Relaxed surfaces of Pt3Si4Ga2 (Imm2)

Miller indices refer to the conventional cell with roughly a = 4.1 Å, b = 12.3 Å, c = 5.8 Å. A slab's termination, or an adsorbate's site, needn't be the most stable one. Unless it was free, the lattice is the bulk crystal's, which may come from another functional.

A (051) slab (10 Ga, 15 Pt and 20 Si atoms), relaxed in r2SCAN with the first 18 atoms held:
45
Lattice="4.0963 0 0 2.0482 15.7513 0 0 0 26.0136" pbc="T T F"
Pt 4.096 9.182 10.805
Si 4.096 4.242 10.991
Si 2.048 10.425 11.336
Pt 2.048 5.591 11.443
Si 2.048 0.807 11.66
Ga 4.096 6.963 12.079
Pt 4.096 2.066 12.32
Si 2.048 13.109 12.481
Ga 2.048 3.475 12.871
Pt 4.096 14.511 13.08
Si 4.096 9.572 13.265
Si 0 0.003 13.61
Pt 2.048 10.92 13.718
Si 2.048 6.136 13.935
Ga 4.096 12.293 14.354
Pt 4.096 7.396 14.595
Si 4.096 2.687 14.756
Ga 2.048 8.804 15.146
Si 4.094 6.015 7.426
Pt 2.046 7.245 7.938
Si 2.046 2.479 8.096
Ga 4.095 8.87 8.158
Pt 4.095 3.858 8.53
Si 2.047 14.71 8.866
Si 2.047 5.106 9.057
Pt 2.046 0.254 9.222
Si 4.095 11.219 9.359
Ga 4.095 1.631 9.797
Pt 2.047 12.453 9.97
Si 2.048 7.855 10.245
Ga 4.096 13.85 10.584
Pt 2.048 4.087 15.291
Si 4.097 14.951 15.574
Si 4.097 5.27 15.783
Pt 4.097 0.558 15.996
Si 2.051 11.463 16.229
Pt 4.1 12.73 16.84
Ga 2.051 1.886 16.901
Si 4.101 7.979 17.064
Ga 2.052 14.136 17.404
Pt 2.054 9.379 17.602
Si 2.051 4.326 17.801
Si 4.102 10.629 18.03
Pt 4.099 5.66 18.092
Ga 2.051 7.101 18.698

A (010) slab (6 Ga, 9 Pt and 12 Si atoms), relaxed in r2SCAN:
27
Lattice="4.0963 0 0 0 5.7947 0 0 0 30.8064" pbc="T T F"
Ga 0 0.169 6.981
Si 0 2.876 7.135
Pt 2.048 4.296 7.275
Si 2.048 0.041 9.178
Si 2.048 2.884 9.194
Pt 0 1.55 9.261
Pt 2.048 4.277 11.193
Ga 0 5.782 11.257
Si 0 2.858 11.354
Ga 2.048 2.887 13.345
Si 2.048 5.744 13.296
Pt 0 1.372 13.418
Si 0 2.903 15.403
Pt 2.048 4.409 15.403
Si 0 5.759 15.403
Pt 0 1.372 17.389
Ga 2.048 2.887 17.461
Si 2.048 5.744 17.511
Si 0 2.858 19.452
Ga 0 5.782 19.549
Pt 2.048 4.277 19.613
Pt 0 1.55 21.545
Si 2.048 0.041 21.629
Si 2.048 2.884 21.612
Pt 2.048 4.296 23.531
Si 0 2.876 23.671
Ga 0 0.169 23.825
